Relaxed structures from a DFT study of randomly placed W atoms on Si sites in WSi2 (I4/mmm); 12.2 per 100 lattice sites, or 18% of the Si sites

They can include metastable forms, forms that only their symmetry keeps from distorting, and reference structures, such as a clean host or a free molecule. Many lattices were held, and may come from another functional. Learned potentials proposed many of the starting structures, and made any amorphous part.

A periodic cell (103 Si and 86 W atoms), relaxed in PBEsol with the lattice free:
189
Lattice="-11.3007 4.8133 4.0782 6.4108 9.5617 8.1041 1.6159 8.0219 -12.2298" pbc="T T T"
W 1.357 7.766 -9.59
W -4.289 11.129 -9.49
Si -1.677 11.202 -9.425
Si 1.776 11.193 -9.409
W -6.325 12.752 -8.172
W -3.244 9.272 -8.06
W 3.168 9.549 -8.113
W -9.551 12.809 -8.148
W -0.089 12.83 -8.14
W -0.036 9.585 -8.034
W 3.094 12.911 -7.983
W -0.021 6.35 -7.77
W -2.065 11.203 -6.87
Si 1.598 8.014 -6.765
Si -8.068 11.118 -6.801
Si -4.775 11.188 -6.836
Si 1.525 11.236 -6.778
Si -7.984 14.094 -6.669
Si -1.582 7.988 -6.647
Si 3.167 9.631 -5.478
Si -0.118 12.818 -5.494
Si 3.11 12.852 -5.453
Si -3.285 9.495 -5.364
Si -6.491 9.592 -5.419
Si -0.077 9.675 -5.417
Si -6.422 12.793 -5.418
Si -3.27 12.982 -5.425
Si -3.257 6.351 -5.285
Si 0.018 6.416 -5.286
W 4.829 14.441 -4.385
W -1.697 11.249 -4.153
W 1.499 14.471 -4.225
W -4.912 7.926 -4.053
W 1.576 8.039 -4.081
W -4.894 11.224 -4.107
W 1.561 11.245 -4.139
W -4.907 14.452 -4.131
W -1.684 14.5 -4.142
W -1.601 4.87 -3.964
W -1.633 8.051 -4.011
W -8.053 11.244 -4.024
Si 3.22 9.714 -2.876
Si 0.005 12.932 -2.85
Si 6.371 15.816 -2.925
W -3.412 9.552 -2.755
Si -0.014 9.691 -2.758
Si -6.487 12.845 -2.756
Si -3.286 12.861 -2.805
W 3.4 12.977 -2.758
Si -3.289 16.047 -2.815
Si -0.015 15.97 -2.81
W 3.368 15.993 -2.802
Si -6.535 16.056 -2.845
W 0.32 3.078 -2.681
Si -0.081 6.449 -2.675
Si -6.474 9.614 -2.714
Si 3.253 18.798 -2.729
Si -3.248 19.115 -2.715
Si -3.152 6.306 -2.581
Si -9.62 9.589 -2.647
Si 0.063 19.159 -2.647
Si -1.695 11.225 -1.478
Si 1.666 11.359 -1.49
Si -4.896 14.463 -1.468
Si -8.083 7.964 -1.377
Si -1.659 8.132 -1.355
Si 1.568 8.079 -1.447
Si -8.076 11.264 -1.363
Si -4.914 11.253 -1.387
Si -1.675 14.435 -1.446
W 1.808 14.422 -1.381
Si 1.594 17.316 -1.381
Si -4.842 17.6 -1.428
Si -1.606 17.565 -1.414
Si -4.929 4.79 -1.329
Si 1.527 4.881 -1.311
Si -4.896 7.932 -1.313
Si 4.832 11.385 -1.315
W 4.969 17.339 -1.342
Si -1.525 20.735 -1.332
W -1.303 4.514 -1.193
Si 4.799 14.469 -1.176
W 3.208 9.666 -0.336
W -0.069 12.79 -0.309
W -6.497 16.045 -0.229
W -3.154 19.143 -0.169
W -0.117 6.663 -0.064
W -3.303 9.659 -0.063
W -6.484 12.86 -0.119
W -3.33 12.854 -0.128
W -3.269 16.016 -0.131
W -6.496 6.393 -0.033
W -3.244 6.416 0.039
W -6.495 9.614 -0.045
W -9.639 9.656 -0.039
W -0.01 9.741 0.01
W -0.105 15.97 0.006
W 0.058 19.114 -0.019
W 0.408 2.909 0.125
W -3.425 3.199 0.093
W 3.227 12.793 0.167
W 6.447 12.778 0.185
W 3.167 15.927 0.292
Si -4.936 11.246 1.242
Si -1.789 11.307 1.213
Si -4.904 14.537 1.183
Si -4.852 4.975 1.336
W 1.41 5.051 1.306
Si -8.086 8.024 1.283
Si -4.861 8.015 1.3
W 1.794 8.03 1.328
Si -1.661 8.114 1.347
Si -8.1 11.259 1.256
W -1.45 14.137 1.303
Si -1.721 17.63 1.303
W -5.015 17.772 1.326
Si -1.616 1.678 1.399
W -1.446 4.531 1.43
Si -7.922 4.684 1.383
Si 1.933 10.956 1.392
W 4.899 11.008 1.41
Si 1.415 14.237 1.409
Si 1.503 17.476 1.42
Si 4.797 14.347 1.528
Si -6.501 12.878 2.497
Si -6.485 9.617 2.606
Si -3.353 9.624 2.64
W 0.09 12.199 2.608
Si -3.391 12.884 2.558
Si -3.268 16.082 2.594
Si -9.497 6.257 2.74
Si -3.167 6.422 2.652
Si -6.491 6.454 2.667
Si 0.064 9.575 2.715
Si -0.121 15.959 2.702
W -3.488 19.239 2.723
Si 3.094 6.392 2.794
Si -0.051 6.542 2.773
W 3.403 9.416 2.757
Si 3.328 12.782 2.808
Si 6.413 12.764 2.796
W -4.919 14.453 3.74
W -8.054 11.253 3.809
W -8.011 8.046 3.945
W -1.691 14.397 3.913
W -4.887 8.061 4.021
W -1.704 8.099 4.019
W -4.991 11.249 3.966
W -1.992 11.241 3.977
W -4.875 5.095 4.096
W 1.567 14.334 4.105
W -1.633 17.605 4.056
W 1.525 8.045 4.219
W 1.94 11.155 4.194
W 4.936 11.23 4.2
Si -3.429 12.936 5.08
Si -6.583 12.959 5.106
Si -0.072 12.7 5.161
Si -6.551 9.627 5.341
W -0.08 10.066 5.327
Si 3.161 6.369 5.393
Si -6.567 6.531 5.431
Si -3.242 6.51 5.413
Si -0.12 6.487 5.416
Si -3.36 9.631 5.382
Si -3.351 15.859 5.401
Si -0.13 15.877 5.396
Si 3.347 9.521 5.471
Si 3.203 12.888 5.543
W -8.488 8.202 6.587
Si -4.929 8.057 6.744
Si -1.672 8.1 6.693
W -1.8 13.987 6.664
W -4.859 14.086 6.746
Si 4.949 7.99 6.768
Si 1.492 8.129 6.757
Si 1.714 11.104 6.81
Si -4.917 11.273 6.766
Si -1.801 11.281 6.792
Si 4.928 11.29 6.851
W -0.174 9.621 8.022
W 3.38 9.622 8.001
W -6.529 9.637 8.055
W -3.307 9.623 8.089
W -3.135 15.792 8.065
W 0.041 12.663 8.239
W -6.414 12.699 8.347
W -3.243 12.669 8.366
Si -4.812 14.37 9.518

A periodic cell (103 Si and 86 W atoms), relaxed in PBEsol with the lattice free:
189
Lattice="-11.1542 4.8685 4.0414 6.3856 9.7305 8.1221 -1.6127 8.1231 -12.1873" pbc="T T T"
Si -3.159 9.611 -10.87
Si -1.655 8.067 -9.593
Si -4.824 10.951 -9.439
W -6.745 9.692 -8.234
W -6.365 12.675 -8.235
W -3.242 12.756 -8.182
W -2.991 9.709 -8.138
W -0.061 9.67 -8.138
Si -1.79 14.489 -6.878
W -4.924 8.569 -6.818
Si -4.866 11.233 -6.778
Si -1.48 11.255 -6.761
Si -8.092 11.393 -6.818
W -10.758 11.499 -6.819
Si -4.878 14.349 -6.821
Si -1.541 4.894 -6.688
Si -1.498 8.155 -6.665
Si -3.192 12.788 -5.493
Si -0.01 12.946 -5.472
W -6.728 13.143 -5.507
W -9.397 15.938 -5.526
W -6.473 16.017 -5.456
Si -3.245 6.608 -5.398
Si -3.061 9.712 -5.36
W 0.569 9.805 -5.439
Si -9.416 13.205 -5.408
Si -9.633 9.635 -5.286
Si -6.495 9.761 -5.254
Si -0.059 6.493 -5.12
W -11.265 11.47 -4.244
W -4.783 14.281 -4.151
W -1.651 14.456 -4.234
W 1.617 14.53 -4.203
W -4.802 11.31 -4.069
W -1.528 11.328 -4.078
W -7.992 8.083 -3.962
W -1.521 8.139 -4.02
W -4.745 8.168 -4.046
W -7.995 11.322 -3.991
W -1.645 4.843 -3.948
W 1.648 11.486 -3.87
W -8.048 14.543 -3.669
Si -3.438 16.127 -3.031
Si 0.008 16.148 -2.951
Si 3.161 16.207 -2.914
Si -9.599 16.399 -2.922
Si -3.168 6.649 -2.757
Si -0.052 3.241 -2.69
Si -6.317 6.452 -2.726
Si -6.412 9.736 -2.736
Si -3.146 9.801 -2.729
Si 0.05 9.774 -2.726
W -9.913 10.005 -2.674
Si -9.649 12.74 -2.687
Si -6.331 12.912 -2.667
Si -3.132 13.022 -2.7
Si -0.043 13.109 -2.696
W -6.245 16.374 -2.709
Si -0.129 19.27 -2.695
Si -6.238 19.484 -2.693
Si -0.006 6.472 -2.609
Si 3.195 13.108 -2.62
Si -4.805 8.185 -1.46
Si -8.087 8.131 -1.386
Si -1.538 8.189 -1.371
Si -4.726 11.428 -1.366
Si -1.552 11.438 -1.373
W -4.694 14.777 -1.39
W 1.501 14.888 -1.378
W -1.645 14.963 -1.428
Si -1.787 17.627 -1.393
W 1.659 17.652 -1.37
W -4.562 17.868 -1.374
W -4.343 21.015 -1.411
W -4.307 4.857 -1.31
Si -1.667 4.863 -1.273
Si -11.168 8.099 -1.292
Si 1.6 8.097 -1.293
Si -7.997 11.333 -1.316
Si 1.608 11.461 -1.297
Si -7.867 17.849 -1.319
Si -7.891 14.715 -1.189
W -6.264 6.421 -0.202
W -6.424 9.729 -0.229
W -3.12 9.837 -0.079
W -3.26 2.875 -0.03
W -0.125 3.227 -0.009
W -9.606 6.484 -0.043
W -0.077 6.49 0.008
W -3.19 6.808 -0.031
W 0.016 9.816 -0.043
W -6.372 12.991 0.023
W -3.145 13.024 0.021
W 0.012 13.061 0.018
W -6.305 19.488 -0.004
W -9.608 9.737 0.067
W 3.168 9.729 0.057
W 3.218 13.063 0.057
W -9.482 12.896 0.174
W 3.278 16.243 0.178
W -6.413 16.275 0.175
W -0.013 16.267 0.241
W -3.22 16.214 0.321
W -3.092 19.219 0.28
Si -4.822 8.364 1.176
Si -4.83 4.781 1.256
W -2.19 4.759 1.324
Si -7.886 5.132 1.304
Si 1.477 8.061 1.261
Si -1.549 8.217 1.299
Si 1.652 11.411 1.337
Si -1.551 11.469 1.307
Si 1.521 4.869 1.378
W -7.813 8.038 1.353
Si -7.849 11.25 1.42
W -4.97 11.157 1.362
Si -7.965 14.612 1.445
Si -4.819 14.584 1.406
Si -1.578 14.6 1.415
Si 1.635 14.634 1.39
Si -4.853 17.839 1.469
Si -1.553 17.756 1.59
Si -6.515 3.222 2.616
Si -0.035 3.271 2.62
Si -0.192 6.382 2.637
W -5.992 6.674 2.627
Si 0.051 9.805 2.627
Si 3.154 6.486 2.675
Si -9.656 6.558 2.654
Si -3.261 6.573 2.719
W 3.017 9.491 2.744
Si -9.595 9.699 2.721
Si -3.071 9.954 2.654
Si -3.223 12.993 2.707
Si 0.053 13.043 2.72
Si 3.219 12.989 2.744
Si -6.389 19.554 2.665
W -6.38 9.585 2.789
Si -6.362 12.983 2.769
Si -6.409 16.238 2.788
Si -3.199 16.201 2.844
Si 0.091 16.285 2.801
W -7.872 5.198 3.945
W -1.585 8.249 3.875
W 1.557 4.878 3.976
W 1.597 11.363 4.014
W -1.501 11.471 4.007
W 1.417 7.999 4.062
W -8.194 8.126 4.093
W 4.784 11.326 4.052
W -8 11.375 4.096
W -4.717 11.456 4.073
W -4.791 14.625 4.085
W -1.569 14.612 4.077
W 1.646 14.6 4.095
W -4.826 17.787 4.129
W -4.444 8.338 4.151
Si -6.142 6.666 5.072
Si -0.138 9.759 5.339
Si -9.671 6.49 5.371
Si 3.149 6.502 5.386
Si 3.167 9.609 5.367
Si -6.376 9.656 5.411
Si -3.093 9.975 5.382
Si 3.192 12.794 5.38
Si -6.365 12.992 5.376
Si -3.15 13.056 5.379
Si 0.085 13.079 5.428
Si -6.44 16.182 5.448
Si -3.195 16.221 5.432
W -1.933 8.026 6.581
W 1.336 8.112 6.68
Si 4.838 8.061 6.705
Si 1.509 11.238 6.68
Si 4.806 11.248 6.706
Si -4.805 11.415 6.693
Si -1.563 11.472 6.682
Si -4.793 14.624 6.747
Si -1.552 14.61 6.738
W -3.207 9.918 7.893
W 3.181 9.668 7.962
W 0.03 12.929 8.038
W -3.18 13.059 8.023
W -0.145 9.694 8.064
W -6.379 9.832 8.054
W -6.315 12.958 8.095
Si -1.651 11.321 9.222
Si -4.686 14.512 9.46
W -4.736 14.566 12.086

A periodic cell (103 Si and 86 W atoms), relaxed in PBEsol with the lattice free:
189
Lattice="-4.7805 -4.7983 12.2332 -9.5071 9.6628 0.0479 -6.361 -9.7258 -8.2014" pbc="T T T"
W -6.396 -9.71 -8.119
W -12.72 -3.247 -8.073
Si -7.892 -8.013 -6.756
Si -11.122 -4.867 -6.778
Si -14.304 -1.64 -6.743
Si -9.567 -6.535 -5.459
W -6.031 -6.229 -5.491
Si -9.506 -3.285 -5.473
Si -12.718 -0.097 -5.499
Si -12.725 -3.263 -5.4
Si -15.873 -0.031 -5.381
W -11.125 1.384 -4.332
W -11.097 -1.694 -4.157
W -7.877 -1.731 -4.207
W -7.964 -11.291 -4.077
W -7.904 -8.073 -4.115
W -7.953 -4.902 -4.107
W -11.117 -4.845 -4.102
W -14.271 -1.653 -4.055
W -14.267 1.565 -4.099
W -11.129 -8.066 -4.032
W -14.306 -4.896 -4.036
W -4.692 -4.783 -3.863
Si -9.65 2.992 -2.942
Si -6.328 -6.488 -2.774
Si -9.524 -3.25 -2.809
Si -6.365 -3.238 -2.764
Si -12.62 -0.023 -2.764
Si -6.439 0.002 -2.823
W -9.426 0.06 -2.811
Si -9.499 -9.659 -2.735
Si -9.558 -6.515 -2.747
Si -12.698 -6.443 -2.748
Si -15.907 -3.277 -2.717
Si -12.691 -3.253 -2.74
Si -15.838 -0.035 -2.728
W -12.358 3.047 -2.697
Si -3.204 -3.22 -2.552
Si -7.947 -4.903 -1.465
Si -7.917 -8.089 -1.428
Si -14.329 -4.907 -1.35
Si -11.12 -4.89 -1.418
Si -4.672 -4.928 -1.356
Si -17.48 -1.68 -1.365
Si -14.278 -1.676 -1.379
Si -8.017 -1.685 -1.416
Si -11.055 -1.575 -1.414
Si -4.781 -1.61 -1.369
Si -14.176 1.616 -1.369
W -8.064 1.788 -1.439
W -11.389 -8.287 -1.345
W -10.991 1.522 -1.312
Si -4.857 1.66 -1.317
W -8.243 4.699 -1.333
Si -1.563 -1.654 -1.185
Si -11.037 4.801 -1.136
W -6.451 -0.011 -0.266
W -9.571 -3.27 -0.186
W -6.357 -3.265 -0.221
W -9.529 -6.503 -0.11
W -6.353 -6.493 -0.122
W -15.852 -0.062 -0.072
W -9.555 -12.896 -0.038
W -9.523 -9.688 -0.037
W -12.712 -6.466 0.021
W -15.872 -3.287 -0.039
W -12.689 -3.308 -0.046
W -3.186 -3.167 0.049
W -12.68 -0.125 -0.016
W -3.232 0.071 0.04
W -15.864 -6.466 0.099
W -9.487 -0.051 0.1
W -3.258 3.229 0.081
W -12.688 3.262 0.097
W -6.381 3.297 0.089
W -12.767 -9.74 0.208
W -9.551 3.202 0.308
W -9.534 6.503 0.27
Si -7.902 -4.702 1.094
Si -7.942 -8.119 1.212
Si -14.283 1.544 1.25
Si -14.286 -4.853 1.343
Si -11.039 -4.85 1.276
Si -4.842 -4.763 1.257
Si -11.014 -1.775 1.342
Si -17.431 -1.683 1.295
Si -14.265 -1.708 1.273
Si -11.142 1.539 1.35
Si -11.098 -11.325 1.382
Si -14.333 -8.061 1.43
Si -11.03 -8.007 1.373
Si -17.427 -4.83 1.408
W -7.941 -1.629 1.378
W -4.96 -1.533 1.382
Si -1.663 -1.543 1.443
Si -7.846 1.525 1.394
Si -7.937 4.872 1.448
W -5.085 1.369 1.465
Si -11.136 4.901 1.494
Si -6.414 -6.403 2.547
Si -9.528 -9.705 2.617
W -9.178 -6.186 2.631
Si -15.846 -0.081 2.588
Si -12.664 -0.102 2.609
Si -15.948 -6.536 2.728
Si -12.671 -6.479 2.714
Si -19.064 -3.285 2.736
Si -15.825 -3.28 2.673
Si -12.632 -3.309 2.688
W -9.308 -3.344 2.737
W -6.4 -3.181 2.709
Si -3.273 -3.124 2.743
Si -12.745 3.265 2.682
Si -12.725 -9.672 2.77
Si -9.485 -0.084 2.832
Si -3.223 0.028 2.816
Si -9.529 3.25 2.815
Si -6.326 3.303 2.819
Si -9.539 6.492 2.85
Si -6.382 -0.174 2.956
W -14.263 1.532 3.777
W -7.914 -8.123 3.879
W -4.829 -4.817 3.87
W -17.424 -1.688 3.883
W -14.226 -1.675 3.928
W -11.182 1.604 3.862
W -11.124 -11.288 4.029
W -11.084 -8.085 4.005
W -14.253 -4.907 4.015
W -11.079 -1.699 4.05
W -14.282 -8.081 4.102
W -17.446 -4.85 4.099
W -11.06 -4.913 4.103
W -7.937 1.625 4.122
W -11.12 4.873 4.112
W -4.684 -1.595 4.248
W -7.974 -1.581 4.341
W -7.774 -4.863 4.415
Si -9.39 -9.696 5.155
Si -6.172 -6.712 5.195
Si -15.785 0.082 5.204
Si -15.887 -3.212 5.317
Si -12.711 0.085 5.344
Si -12.733 -9.725 5.395
Si -9.475 -6.568 5.393
Si -15.871 -6.461 5.403
Si -12.647 -6.513 5.381
Si -18.964 -3.162 5.429
Si -12.742 -3.212 5.351
Si -6.392 -0.025 5.415
W -12.873 3.288 5.42
Si -3.322 -3.394 5.549
Si -9.472 -3.283 5.5
Si -6.263 -3.077 5.484
W -9.8 0.267 5.55
Si -9.607 3.124 5.457
W -7.767 -8.197 6.742
W -5.2 -4.952 6.744
Si -14.221 -4.897 6.674
W -14.515 -1.456 6.657
W -17.365 -1.292 6.728
Si -11.024 -8.166 6.795
Si -11.051 -4.899 6.752
Si -11.045 -1.666 6.767
W -14.342 1.63 6.839
Si -8.048 -1.512 6.899
Si -4.74 -1.53 6.87
Si -7.928 1.613 6.925
W -11.357 1.837 6.884
Si -11.14 4.794 6.881
Si -7.874 -4.889 6.966
W -12.645 -3.246 7.903
W -12.763 -0.16 8.015
W -9.487 -6.457 8.191
W -9.505 -3.254 8.203
W -6.432 -2.98 8.258
W -9.516 0.035 8.267
W -12.772 3.483 8.372
W -6.408 -6.527 8.467
W -15.791 0.194 8.519
Si -11.17 -1.522 9.497
Si -7.952 -4.773 9.614
W -5.021 -4.681 9.572
Si -14.106 1.742 9.614
Si -8.046 -1.578 9.651
W -11.444 1.411 9.651
Si -6.443 -3.095 11.029
Si -9.578 0.097 10.991
Si -12.697 3.357 11.033
